Relaxed point defects in La2MoO6 (I41/acd)

Each is one defect in a periodic cell, named by the atoms that it adds and removes. Nearby atoms may have rearranged, and its site needn't be the most stable one. Unless it was free, the lattice is the bulk crystal's, which may come from another functional.

O in place of one La atom (La31Mo16O97, charge +1, atomic moments summing to 1.7 μB), loosely relaxed in r2SCAN:
144
Lattice="0 11.6004 0 11.6004 0 0 -2.9001 -2.9001 -16.0574" pbc="T T T"
O 7.245 -2.861 -16.051
O 7.257 0.035 -16.051
O -1.448 -0.044 -16.033
O 1.452 2.93 -16.028
O 4.352 2.872 -16.034
O 1.451 5.832 -16.037
O 4.346 5.769 -16.042
O -1.46 8.658 -16.041
La 2.9 -1.453 -14.839
La 8.698 -1.456 -14.75
La -0.004 1.431 -14.803
La 5.817 1.452 -14.816
La 2.899 4.356 -14.793
La 8.704 4.352 -14.844
La -0.016 7.248 -14.806
La 5.801 7.27 -14.815
O -0.882 -2.262 -13.206
O 6.696 -0.616 -13.201
O 1.178 -0.419 -13.152
O 3.961 0.424 -13.173
O -2.074 0.574 -13.205
O 1.987 2.35 -13.169
O 7.666 2.619 -13.166
O -1.047 3.294 -13.156
O 4.895 3.458 -13.19
O 0.903 5.25 -13.176
O 6.842 5.407 -13.17
O -1.868 6.102 -13.193
O 3.802 6.362 -13.189
O 7.853 8.127 -13.209
O 4.654 9.133 -13.179
O 1.829 8.288 -13.149
Mo 5.666 -1.493 -12.055
Mo 2.933 1.357 -12.058
Mo 8.652 1.602 -12.056
Mo -0.097 4.322 -12.05
Mo 5.89 4.385 -12.062
Mo 8.741 7.098 -12.064
Mo 0.145 -1.399 -12.045
Mo 2.866 7.34 -12.048
O 7.568 0.681 -11.053
O -1.789 8.035 -11.074
O -0.779 -0.307 -11.049
O 3.901 2.398 -10.978
O 0.927 3.353 -10.953
O 4.858 5.35 -10.984
O 1.922 6.301 -10.964
O 6.587 9.031 -11.044
O -1.01 5.281 -10.854
O 4.789 -0.472 -10.847
O 1.991 0.461 -10.823
O -1.941 2.469 -10.828
O 6.771 3.415 -10.832
O 7.743 6.21 -10.841
O 3.828 8.257 -10.841
O 1.005 9.195 -10.819
La 0.038 1.502 -9.381
La 5.729 1.498 -9.409
La 2.878 4.372 -9.359
La 5.802 7.209 -9.37
La 2.905 -1.463 -9.265
La 8.696 4.327 -9.259
La -0.03 7.267 -9.284
O 8.651 -0.756 -8.648
O 7.514 -0.15 -8.187
O 9.748 -0.158 -8.121
O 1.492 2.896 -8.106
O 4.366 2.901 -8.117
O 1.425 5.787 -8.059
O 4.31 5.787 -8.115
O 1.289 0.003 -8.029
O 4.409 0.011 -7.996
O 7.255 2.795 -7.989
O 10.119 5.691 -8.001
O 7.196 5.8 -8.015
O 1.553 8.696 -7.995
O 4.461 8.682 -7.983
O -1.406 2.757 -7.938
O 7.24 8.667 -7.904
O -1.276 8.512 -7.812
La 2.873 1.47 -6.829
La 0.046 4.334 -6.798
La 5.748 4.365 -6.823
La 2.924 7.199 -6.805
La 8.797 7.184 -6.741
La 0.041 10.01 -6.743
La 5.685 10.123 -6.683
La 8.686 1.663 -6.573
O 7.72 -0.442 -5.255
O 10.645 0.49 -5.255
O 1.946 -0.486 -5.176
O 4.815 0.49 -5.172
O 1 2.405 -5.151
O 3.871 3.342 -5.172
O 1.947 5.302 -5.157
O 4.834 6.246 -5.186
O 3.887 9.177 -5.155
O 6.745 2.473 -5.137
O 9.67 3.427 -5.126
O 7.712 5.343 -5.138
O 10.661 6.244 -5.128
O 0.996 8.203 -5.147
O 6.749 8.218 -5.138
O 9.657 9.19 -5.103
Mo 0.015 1.412 -4.05
Mo 5.768 1.468 -4.022
Mo 2.922 4.33 -4.022
Mo 8.689 4.404 -3.985
Mo 0.037 7.222 -3.998
Mo 5.791 7.21 -4.024
Mo 2.902 10.152 -4.019
Mo 8.673 10.212 -4.047
O 9.679 -0.414 -2.953
O 3.884 -0.476 -2.905
O 0.981 0.438 -2.92
O 6.776 0.489 -2.944
O 4.808 2.416 -2.876
O 10.656 2.389 -2.927
O 1.949 3.378 -2.885
O 7.737 3.405 -2.878
O 3.909 5.307 -2.911
O 9.673 5.357 -2.863
O 1.017 6.255 -2.879
O 6.787 6.272 -2.885
O 4.822 8.182 -2.901
O 10.667 8.192 -2.882
O 1.935 9.183 -2.896
O 7.726 9.25 -2.9
La 2.881 1.441 -1.215
La 8.716 1.458 -1.222
La 0.016 4.335 -1.219
La 5.801 4.361 -1.21
La 2.914 7.242 -1.22
La 8.695 7.259 -1.221
La 5.794 10.14 -1.223
La -0.003 10.16 -1.225
O 4.344 0.022 -0.01
O 4.338 2.932 -0.014
O 7.256 2.875 -0.009
O 1.464 5.753 -0.005
O 10.151 5.828 -0.021
O 1.454 8.671 -0.034
O 10.139 8.742 -0.014
O 7.256 11.565 -0.04

O in place of one La atom (La31Mo16O97, charge -1), loosely relaxed in r2SCAN:
144
Lattice="0 11.6004 0 11.6004 0 0 -2.9001 -2.9001 -16.0574" pbc="T T T"
O 7.244 -2.848 -16.021
O -1.44 -0.039 -16.037
O 7.257 0.051 -16.026
O 1.452 2.939 -16.025
O 4.354 2.872 -16.031
O 1.448 5.836 -16.036
O 4.345 5.766 -16.043
O -1.456 8.658 -16.032
La 2.897 -1.449 -14.841
La 0 1.435 -14.802
La 5.817 1.46 -14.805
La 2.898 4.356 -14.789
La 8.698 4.353 -14.843
La -0.019 7.248 -14.798
La 5.799 7.266 -14.813
La 8.706 -1.452 -14.743
O -0.894 -2.293 -13.211
O 6.686 -0.646 -13.224
O 1.153 -0.447 -13.216
O 3.987 0.417 -13.162
O -2.077 0.571 -13.226
O 2.004 2.347 -13.183
O 7.674 2.617 -13.199
O -1.039 3.282 -13.161
O 4.874 3.466 -13.165
O 0.898 5.257 -13.191
O 6.833 5.413 -13.179
O -1.877 6.092 -13.197
O 3.818 6.353 -13.191
O 7.869 8.126 -13.223
O 1.83 8.275 -13.158
O 4.616 9.132 -13.186
Mo 5.65 -1.502 -12.065
Mo 0.145 -1.411 -12.066
Mo 2.948 1.362 -12.052
Mo 8.65 1.602 -12.069
Mo 8.74 7.1 -12.063
Mo -0.094 4.323 -12.049
Mo 5.878 4.408 -12.048
Mo 2.876 7.336 -12.049
O -0.785 -0.319 -11.093
O 7.553 0.676 -11.092
O -1.798 8.036 -11.065
O 6.568 8.996 -11.089
O 0.944 3.379 -10.971
O 4.864 5.374 -10.955
O 1.934 6.296 -10.974
O 1.979 0.427 -10.892
O 3.894 2.384 -10.943
O 6.777 3.421 -10.865
O -1.015 5.287 -10.863
O 7.724 6.225 -10.853
O 4.802 -0.486 -10.836
O -1.959 2.468 -10.843
O 3.837 8.248 -10.844
O 1.011 9.195 -10.838
La -0.033 1.413 -9.271
La 5.785 1.438 -9.34
La 2.885 4.356 -9.318
La -0.025 7.303 -9.259
La 5.801 7.261 -9.317
La 2.921 -1.448 -9.242
La 8.702 4.352 -9.24
O 8.005 -1.425 -8.561
O 7.266 -0.234 -8.092
O 1.495 2.917 -8.065
O 4.388 2.908 -8.094
O 1.425 5.798 -8.062
O 4.318 5.799 -8.091
O 1.498 0.005 -8.038
O 4.392 0.021 -7.96
O 7.267 2.804 -8.028
O -1.42 2.936 -8.015
O 10.098 5.766 -8.003
O 7.195 5.898 -7.993
O 1.561 8.698 -8.017
O 4.464 8.685 -7.952
O 7.331 8.982 -8.024
O -1.309 0.154 -7.86
O -1.253 8.517 -7.8
La 8.804 1.419 -6.794
La 2.888 1.483 -6.817
La 5.792 4.346 -6.837
La 0.011 4.355 -6.814
La 2.894 7.224 -6.808
La 8.8 7.282 -6.761
La -0.024 10.164 -6.81
La 5.669 10.169 -6.635
O 0.954 2.408 -5.179
O 3.878 3.386 -5.162
O 6.723 8.199 -5.185
O 1.904 -0.452 -5.121
O 7.698 -0.451 -5.146
O 4.809 0.501 -5.112
O 6.761 2.444 -5.146
O 9.677 3.341 -5.138
O 1.939 5.321 -5.141
O 7.741 5.3 -5.148
O 4.821 6.229 -5.142
O 10.646 6.271 -5.138
O 0.988 8.214 -5.112
O 3.818 9.174 -5.123
O 9.644 9.204 -5.079
O 10.604 0.46 -5.026
Mo 0.017 1.467 -3.987
Mo 5.803 1.482 -4.002
Mo 2.912 4.347 -4.014
Mo 8.701 4.324 -4.016
Mo 0.019 7.233 -3.995
Mo 5.789 7.219 -4.023
Mo 2.847 10.156 -3.99
Mo 8.656 10.181 -3.987
O 3.851 -0.498 -2.872
O 0.986 0.492 -2.851
O 6.765 0.499 -2.873
O 4.82 2.447 -2.878
O 10.646 2.441 -2.855
O 1.924 3.357 -2.912
O 7.72 3.366 -2.876
O 3.875 5.308 -2.865
O 9.67 5.302 -2.892
O 0.994 6.255 -2.867
O 6.779 6.271 -2.889
O 4.811 8.185 -2.895
O 10.638 8.189 -2.863
O 1.884 9.189 -2.851
O 7.662 9.171 -2.907
O 9.614 -0.497 -2.804
La 2.888 1.445 -1.215
La 8.717 1.463 -1.215
La 0.009 4.336 -1.225
La 5.803 4.363 -1.217
La 2.906 7.243 -1.22
La 8.688 7.253 -1.232
La 5.792 10.139 -1.225
La -0.013 10.171 -1.217
O 4.346 0.025 -0.006
O 4.345 2.943 -0.027
O 7.255 2.88 -0.001
O 1.461 5.76 -0.003
O 10.146 5.832 -0.037
O 1.45 8.672 -0.024
O 10.132 8.744 -0.014
O 7.256 11.561 -0.031

O in place of one La atom (La31Mo16O97, charge -3), loosely relaxed in r2SCAN:
144
Lattice="0 11.6004 0 11.6004 0 0 -2.9001 -2.9001 -16.0574" pbc="T T T"
O 7.24 -2.835 -16.017
O -1.447 -0.028 -16.042
O 4.352 2.871 -16.009
O 1.451 2.954 -16.03
O 4.346 5.773 -16.009
O 7.239 5.852 -16.029
O -1.452 8.666 -16.03
La 2.887 -1.449 -14.861
La 0 1.447 -14.797
La 5.825 1.447 -14.804
La 8.712 4.347 -14.836
La 2.9 4.362 -14.777
La -0.005 7.249 -14.813
La 5.797 7.281 -14.797
La 8.705 -1.439 -14.749
O -0.878 -2.282 -13.256
O 6.675 -0.624 -13.299
O 7.983 8.082 -13.309
O 4.541 9.167 -13.282
O 1.167 -0.447 -13.223
O -2.047 0.56 -13.229
O 2.009 2.342 -13.215
O 7.688 2.582 -13.24
O -1.009 3.294 -13.18
O 4.887 3.444 -13.192
O 0.941 5.274 -13.208
O 6.843 5.402 -13.181
O -1.806 6.037 -13.203
O 3.826 6.353 -13.181
O 1.808 8.256 -13.199
O 4.008 0.415 -13.146
Mo 5.602 -1.489 -12.157
Mo 0.161 -1.428 -12.088
Mo 2.953 1.377 -12.052
Mo 8.653 1.584 -12.08
Mo -0.068 4.344 -12.068
Mo 5.89 4.379 -12.056
Mo 8.811 7.086 -12.095
Mo 2.855 7.337 -12.062
O 6.509 8.887 -11.37
O -0.763 -0.349 -11.1
O 7.578 0.638 -11.108
O -1.722 8.037 -11.116
O 3.881 2.41 -10.962
O 0.958 3.385 -11.004
O 4.89 5.336 -10.958
O 1.943 6.293 -10.965
O 1.986 0.441 -10.9
O -1.951 2.455 -10.872
O 6.827 3.397 -10.911
O -0.974 5.299 -10.866
O 7.784 6.254 -10.884
O 3.827 8.265 -10.9
O 1.035 9.168 -10.879
O 4.843 -0.537 -10.837
La -0.067 1.401 -9.251
La 2.927 4.362 -9.293
La 8.721 4.369 -9.251
La 5.869 7.356 -9.282
La 2.919 -1.47 -9.232
La 5.882 1.381 -9.21
La -0.01 7.295 -9.239
O 6.861 9.488 -8.887
O 1.44 -0.003 -8.054
O 1.503 2.911 -8.082
O 4.399 2.909 -8.086
O 4.332 5.806 -8.081
O 4.28 0.005 -8.027
O -1.385 2.947 -8.018
O 7.32 2.994 -8.039
O 1.447 5.788 -8.04
O 7.253 5.844 -8.031
O 10.153 5.76 -7.988
O 1.507 8.692 -8.015
O -1.367 0.141 -7.878
O 4.34 8.669 -7.944
O -1.289 8.513 -7.847
O 7.26 8.65 -7.749
O 6.994 0.356 -7.571
La 2.894 1.457 -6.856
La 5.825 4.378 -6.866
La 8.743 1.459 -6.758
La 0.038 4.337 -6.822
La 8.812 7.228 -6.756
La 2.918 7.251 -6.811
La -0.076 10.164 -6.847
La 5.808 10.225 -6.768
O 0.979 2.407 -5.168
O 3.917 3.347 -5.175
O 1.884 -0.419 -5.138
O 4.785 0.545 -5.12
O 6.739 2.51 -5.096
O 9.66 3.419 -5.09
O 1.988 5.277 -5.098
O 7.708 5.357 -5.117
O 4.852 6.263 -5.15
O 10.661 6.275 -5.108
O 0.977 8.242 -5.099
O 9.737 9.11 -5.08
O 3.814 9.218 -5.084
O 7.804 -0.531 -4.998
O 10.643 0.448 -5.025
O 6.795 8.208 -5.042
Mo 0.067 1.432 -3.988
Mo 5.723 1.555 -4.005
Mo 2.966 4.301 -4.003
Mo 8.674 4.383 -3.983
Mo 5.823 7.196 -3.985
Mo -0.022 7.302 -3.983
Mo 2.839 10.203 -3.993
Mo 8.773 10.081 -3.931
O 3.859 -0.461 -2.868
O 6.687 0.584 -2.879
O 10.688 2.408 -2.868
O 4.736 2.526 -2.854
O 1.935 3.357 -2.89
O 3.9 5.318 -2.87
O 9.668 5.344 -2.86
O 0.964 6.327 -2.876
O 4.841 8.173 -2.866
O 1.039 0.466 -2.83
O 7.732 3.396 -2.835
O 6.797 6.233 -2.825
O 10.599 8.248 -2.808
O 1.891 9.216 -2.845
O 7.749 9.159 -2.793
O 9.7 11.092 -2.786
La 5.802 10.144 -1.255
La 2.885 1.457 -1.225
La 8.717 1.46 -1.238
La 0.011 4.346 -1.243
La 5.802 4.371 -1.212
La 2.914 7.257 -1.24
La 8.691 7.26 -1.203
La -0.008 10.172 -1.203
O 7.264 11.556 -0.071
O 4.349 0.028 -0.03
O 7.255 2.875 -0.007
O 4.333 2.958 -0.016
O 10.16 2.956 -0.016
O 1.468 5.761 -0.023
O 10.158 5.832 -0.029
O 1.46 8.667 -0.026
O 4.356 8.745 0

O in place of one La atom (La31Mo16O97, charge -2, atomic moments summing to 0.8 μB), loosely relaxed in r2SCAN:
144
Lattice="0 11.6004 0 11.6004 0 0 -2.9001 -2.9001 -16.0574" pbc="T T T"
O 7.239 -2.845 -16.021
O -1.445 -0.032 -16.04
O 4.355 2.872 -16.022
O 1.452 2.95 -16.032
O 4.349 5.771 -16.023
O 7.24 5.846 -16.037
O -1.452 8.662 -16.035
La 2.883 -1.446 -14.852
La 8.709 -1.45 -14.753
La 0.002 1.442 -14.793
La 5.82 1.446 -14.807
La 8.71 4.345 -14.83
La 2.903 4.356 -14.786
La -0.01 7.247 -14.82
La 5.8 7.271 -14.803
O 6.681 -0.64 -13.274
O 7.951 8.08 -13.296
O 4.549 9.156 -13.253
O -0.893 -2.309 -13.242
O 1.142 -0.457 -13.21
O -2.049 0.562 -13.222
O 2.01 2.336 -13.21
O 7.668 2.569 -13.216
O -1.011 3.306 -13.17
O 4.874 3.428 -13.185
O 0.941 5.27 -13.21
O 6.828 5.376 -13.181
O -1.813 6.06 -13.184
O 3.816 6.34 -13.183
O 1.808 8.247 -13.19
O 4.004 0.405 -13.133
Mo 5.614 -1.506 -12.134
Mo 0.139 -1.44 -12.078
Mo 8.645 1.572 -12.067
Mo -0.066 4.349 -12.064
Mo 5.881 4.36 -12.057
Mo 8.791 7.094 -12.082
Mo 2.845 7.318 -12.062
Mo 2.951 1.373 -12.048
O 6.508 8.868 -11.315
O -0.789 -0.361 -11.089
O 7.58 0.621 -11.081
O -1.763 8.048 -11.081
O 0.955 3.378 -10.999
O 4.878 5.333 -10.957
O 1.928 6.274 -10.966
O 1.986 0.434 -10.894
O 3.881 2.4 -10.949
O 9.636 2.459 -10.865
O 6.808 3.393 -10.89
O -0.967 5.302 -10.853
O 7.762 6.235 -10.883
O 3.813 8.236 -10.883
O 1.02 9.162 -10.867
O 4.856 -0.546 -10.818
La -0.067 1.395 -9.259
La 2.899 4.333 -9.311
La 5.778 7.218 -9.348
La 2.922 -1.455 -9.245
La 5.86 1.418 -9.214
La 8.724 4.375 -9.25
La 0.004 7.29 -9.245
O 6.963 9.652 -8.901
O 1.448 -0.003 -8.056
O 1.495 2.912 -8.073
O 4.385 2.916 -8.059
O 4.325 5.801 -8.113
O 4.279 0.003 -8.002
O -1.391 2.949 -8.028
O 7.306 3.03 -8.026
O 1.452 5.785 -8.035
O 10.141 5.759 -7.981
O 7.215 5.949 -8.014
O 1.561 8.686 -8.016
O 4.477 8.659 -7.99
O -1.358 0.142 -7.867
O 7.43 8.868 -7.924
O -1.256 8.504 -7.825
O 7 0.344 -7.599
La 2.874 1.461 -6.834
La 8.75 1.465 -6.759
La 0.031 4.333 -6.808
La 5.818 4.379 -6.84
La 2.933 7.254 -6.813
La -0.052 10.178 -6.837
La 8.845 7.225 -6.742
La 5.766 10.28 -6.713
O 0.97 2.408 -5.16
O 3.912 3.364 -5.166
O 4.856 6.269 -5.155
O 1.883 -0.426 -5.129
O 4.788 0.545 -5.119
O 6.74 2.507 -5.1
O 9.675 3.401 -5.09
O 1.989 5.299 -5.119
O 7.731 5.346 -5.137
O 10.664 6.268 -5.116
O 0.991 8.225 -5.109
O 6.791 8.217 -5.135
O 9.716 9.136 -5.092
O 3.821 9.223 -5.121
O 7.77 -0.514 -5.026
O 10.629 0.447 -5.024
Mo 0.05 1.436 -3.981
Mo 5.738 1.549 -3.997
Mo 2.955 4.323 -4.004
Mo 8.687 4.373 -3.988
Mo 5.837 7.224 -4.016
Mo 0.005 7.276 -3.986
Mo 2.846 10.19 -3.999
Mo 8.745 10.099 -3.949
O 3.856 -0.469 -2.876
O 6.701 0.573 -2.875
O 10.674 2.407 -2.855
O 4.754 2.515 -2.852
O 1.936 3.372 -2.89
O 3.901 5.326 -2.873
O 9.674 5.336 -2.865
O 0.985 6.299 -2.874
O 6.801 6.258 -2.861
O 4.85 8.195 -2.902
O 1.901 9.2 -2.857
O 1.021 0.47 -2.832
O 7.731 3.396 -2.843
O 10.625 8.228 -2.831
O 7.725 9.142 -2.837
O 9.674 11.085 -2.789
La 2.89 1.455 -1.218
La 8.712 1.46 -1.229
La 0.008 4.345 -1.229
La 5.805 4.367 -1.211
La 2.911 7.254 -1.235
La 8.7 7.253 -1.206
La 5.799 10.148 -1.247
La -0.002 10.163 -1.201
O 7.261 11.555 -0.052
O 4.35 0.027 -0.023
O 7.252 2.874 0.001
O 10.157 2.95 0.001
O 4.337 2.957 -0.013
O 1.469 5.76 -0.012
O 10.16 5.832 -0.018
O 1.458 8.661 -0.02
O 4.359 8.739 -0.004

O in place of one Mo atom (La32Mo15O97, charge +2), loosely relaxed in r2SCAN:
144
Lattice="0 11.6004 0 11.6004 0 0 -2.9001 -2.9001 -16.0574" pbc="T T T"
O -1.459 -0.03 -16.054
O 1.453 2.952 -16.051
O 4.295 -2.862 -15.994
O 1.429 -2.844 -16.017
O 4.302 0.03 -16.001
O 7.223 0.023 -16.033
O 1.433 0.053 -16.018
O -1.448 2.856 -16.028
O 7.257 2.931 -16.034
O -1.401 5.736 -15.999
O 7.325 5.783 -16.028
O -1.477 8.648 -16.028
La 2.917 4.368 -14.856
La 5.759 7.205 -14.883
La 8.733 -1.404 -14.83
La 0.003 1.463 -14.782
La 5.791 1.476 -14.782
La 8.718 4.334 -14.756
La 0.012 7.257 -14.775
La 2.874 -1.422 -14.748
O 3.891 6.266 -13.267
O 7.715 8.273 -13.3
O 6.871 -0.433 -13.157
O -1.918 0.401 -13.192
O 1.931 2.45 -13.21
O 4.761 3.338 -13.181
O -0.906 3.417 -13.158
O 1.059 5.349 -13.183
O 6.702 5.269 -13.2
O 4.918 9.207 -13.189
O 0.88 -0.524 -13.143
O 3.876 0.502 -13.121
O 7.74 2.348 -13.118
O -1.935 6.37 -13.088
O 1.936 8.184 -13.129
O -1.088 9.142 -13.133
Mo 5.914 -1.471 -12.056
Mo 5.721 4.34 -12.056
Mo 2.907 7.163 -12.062
Mo -0.116 -1.456 -12.011
Mo 8.689 1.329 -12.023
Mo 2.91 1.518 -12.038
Mo 0.108 4.348 -12.046
Mo 8.683 7.4 -12.042
O -1.945 2.354 -10.955
O 4.742 5.358 -10.959
O 7.724 6.342 -10.999
O 3.862 8.179 -10.972
O 6.892 9.11 -10.954
O 4.926 -0.557 -10.903
O -1.051 -0.449 -10.869
O 1.954 0.505 -10.939
O 3.903 2.445 -10.878
O 1.054 3.331 -10.918
O 6.707 3.412 -10.912
O -0.876 5.282 -10.91
O 1.916 6.241 -10.883
O 0.885 9.19 -10.904
O 7.722 0.412 -10.818
O -1.943 8.275 -10.796
La 2.909 -1.455 -9.32
La 5.812 1.417 -9.253
La 0.022 1.46 -9.297
La 2.905 4.329 -9.278
La 8.698 4.317 -9.338
La 0.038 7.202 -9.287
La 5.773 7.22 -9.331
La 8.658 -1.415 -9.166
O 1.47 0.019 -8.057
O -1.419 2.909 -8.05
O 7.315 2.854 -8.053
O 7.182 5.725 -8.111
O 10.091 5.81 -8.099
O 7.218 8.62 -8.078
O 1.451 8.714 -8.072
O 4.354 8.68 -8.069
O 4.336 -0.04 -8.042
O -1.411 0.051 -8.017
O 1.489 2.906 -8.023
O 4.395 2.869 -8.032
O 1.396 5.802 -8.038
O 4.3 5.781 -8.045
O 7.236 -0.027 -7.896
O 10.148 8.712 -7.777
La 2.922 1.454 -6.802
La 8.755 1.472 -6.787
La -0.01 4.337 -6.808
La 5.783 4.316 -6.827
La 8.567 7.081 -6.783
La 2.894 7.242 -6.822
La 5.766 10.067 -6.804
La 0.148 10.265 -6.724
O 9.516 9.313 -6.592
O 4.837 0.469 -5.156
O 0.897 2.362 -5.192
O 6.756 2.433 -5.174
O 3.861 3.365 -5.157
O 7.683 5.305 -5.164
O 4.794 6.245 -5.172
O 10.616 6.261 -5.215
O 0.985 8.214 -5.207
O 3.894 9.171 -5.163
O 1.968 -0.461 -5.11
O 9.641 3.368 -5.122
O 1.904 5.331 -5.114
O 6.775 8.175 -5.061
O 7.857 -0.837 -4.943
O 10.577 0.374 -4.869
Mo 0.002 7.233 -4.09
Mo 5.749 1.507 -4.036
Mo 2.903 4.351 -4.019
Mo 8.664 4.355 -4.019
Mo 5.75 7.198 -4.001
Mo 2.952 10.144 -4.011
O 8.549 10.149 -4.022
Mo 0.005 1.458 -3.936
O 10.562 8.303 -3.154
O 7.856 9.551 -3.095
O 6.781 0.54 -2.975
O 3.904 -0.483 -2.87
O 4.784 2.45 -2.861
O 1.899 3.379 -2.921
O 7.672 3.407 -2.879
O 3.863 5.331 -2.878
O 9.649 5.332 -2.912
O 6.767 6.276 -2.869
O 4.828 8.224 -2.878
O 1.964 9.157 -2.905
O 0.994 0.493 -2.81
O 10.606 2.432 -2.823
O 0.903 6.336 -2.834
O 9.511 10.988 -1.448
La 8.563 1.617 -1.273
La 0.151 10.022 -1.281
La 2.905 1.463 -1.209
La -0.003 4.368 -1.22
La 5.773 4.382 -1.209
La 2.915 7.237 -1.219
La 8.768 7.238 -1.245
La 5.777 10.234 -1.22
O 10.114 -0.01 -0.253
O 7.277 8.694 -0.13
O 7.281 5.802 -0.019
O 4.371 8.771 -0.011

O in place of one Mo atom (La32Mo15O97, charge -2, atomic moments summing to 1.7 μB), loosely relaxed in r2SCAN:
144
Lattice="0 11.6004 0 11.6004 0 0 -2.9001 -2.9001 -16.0574" pbc="T T T"
O 1.399 -2.875 -16.048
O -1.493 -0.028 -16.037
O 1.405 0.028 -16.02
O 4.323 5.774 -15.973
La 2.868 -1.479 -14.852
La 8.649 -1.451 -14.872
La 5.764 1.473 -14.871
La 8.632 4.357 -14.877
La -0.032 7.236 -14.867
La 5.765 7.257 -14.857
La -0.041 1.459 -14.825
La 2.852 4.347 -14.834
O 6.785 -0.465 -13.174
O 3.885 0.475 -13.167
O 1.932 2.405 -13.174
O 7.695 2.425 -13.186
O -0.99 3.406 -13.177
O 4.819 3.373 -13.17
O 0.97 5.333 -13.166
O 6.771 5.308 -13.176
O -1.921 6.291 -13.167
O 1.908 8.223 -13.177
O 7.733 8.224 -13.197
O -0.992 9.172 -13.183
O 4.834 9.194 -13.183
O 0.962 -0.504 -13.149
O -1.953 0.492 -13.148
O 3.861 6.295 -13.143
Mo -0.005 -1.487 -12.035
Mo 5.815 -1.443 -12.047
Mo 2.923 1.454 -12.038
Mo 8.668 1.466 -12.036
Mo 5.816 4.325 -12.043
Mo -0.01 4.362 -12.04
Mo 2.884 7.268 -12.031
Mo 8.719 7.281 -12.047
O -0.951 -0.493 -10.9
O 4.859 -0.475 -10.904
O 1.962 0.474 -10.908
O 7.73 0.48 -10.881
O -1.94 2.432 -10.919
O 3.892 2.426 -10.902
O 0.965 3.376 -10.925
O 6.795 3.361 -10.903
O -0.96 5.337 -10.896
O 4.865 5.311 -10.912
O 1.939 6.277 -10.892
O 7.755 6.294 -10.925
O -1.912 8.245 -10.901
O 3.875 8.236 -10.909
O 0.978 9.148 -10.901
O 6.795 9.179 -10.928
La 0.037 1.437 -9.262
La 2.945 4.36 -9.259
La 5.856 7.258 -9.263
La 2.949 -1.462 -9.23
La 8.751 -1.43 -9.222
La 5.855 1.453 -9.194
La 8.726 4.376 -9.227
La 0.049 7.256 -9.199
O 1.532 2.887 -8.075
O 7.35 8.711 -8.059
O -1.425 0.013 -7.983
O 1.459 -0.004 -8.027
O 4.368 -0.008 -8.027
O -1.371 2.901 -8.031
O 4.432 2.92 -8.018
O 7.335 2.921 -7.984
O 1.477 5.795 -7.998
O 4.368 5.803 -8.034
O 7.244 5.821 -8.02
O 10.147 5.815 -8.017
O -1.371 8.728 -7.978
O 1.548 8.703 -7.996
O 4.463 8.696 -8.012
O 7.281 0.006 -7.929
La 2.95 1.448 -6.811
La 0.052 4.348 -6.798
La 8.774 1.479 -6.737
La 5.826 4.419 -6.727
La 3.028 7.24 -6.707
La 8.71 7.288 -6.697
La 0.065 10.147 -6.727
La 5.886 10.088 -6.717
O 6.806 8.236 -5.271
O 4.849 0.49 -5.184
O 1.115 2.518 -5.184
O 3.929 3.289 -5.166
O 7.796 5.295 -5.189
O -0.838 6.109 -5.196
O 1.197 8.13 -5.19
O 10.251 8.681 -5.162
O 3.898 9.258 -5.203
O 1.958 -0.433 -5.125
O -0.8 0.578 -5.086
O 6.75 2.473 -5.143
O 9.699 3.342 -5.133
O 1.981 5.24 -5.106
O 4.967 6.425 -5.078
O 8.134 -0.403 -5.025
Mo -0.072 7.359 -4.189
Mo 5.708 1.537 -4.033
Mo 0.127 1.575 -3.983
Mo 2.861 4.177 -4.017
Mo 8.686 4.308 -4.02
Mo 2.913 10.151 -4.018
O 8.685 10.478 -4.012
Mo 5.937 7.432 -3.842
O 9.272 -0.392 -3.027
O 10.505 8.304 -2.954
O 3.871 -0.464 -2.896
O 6.649 0.544 -2.943
O 4.704 2.46 -2.852
O 10.648 2.458 -2.874
O 1.801 3.269 -2.857
O 7.705 3.337 -2.884
O 3.741 5.18 -2.882
O 9.623 5.308 -2.904
O 6.667 6.07 -2.898
O 0.793 6.46 -2.88
O 4.542 8.154 -2.911
O 1.861 9.25 -2.899
O 0.981 0.512 -2.846
O 7.074 8.616 -2.741
La 8.558 7.309 -1.367
La 8.619 1.459 -1.291
La -0.05 4.395 -1.264
La 5.745 4.356 -1.257
La 2.829 7.245 -1.309
La 5.797 10.048 -1.337
La -0.066 10.124 -1.31
La 2.87 1.439 -1.209
O 10.108 0.039 -0.094
O 10.096 8.75 -0.053
O 7.204 2.863 -0.016
O 10.102 2.944 -0.032
O 1.398 5.76 -0.001
O 4.288 5.829 -0.018
O 7.187 5.774 -0.01
O 10.099 5.845 -0.032
O 1.385 8.667 -0.049
O 4.307 8.711 -0.021
O 1.393 11.55 -0.012
O 7.214 11.556 -0.049
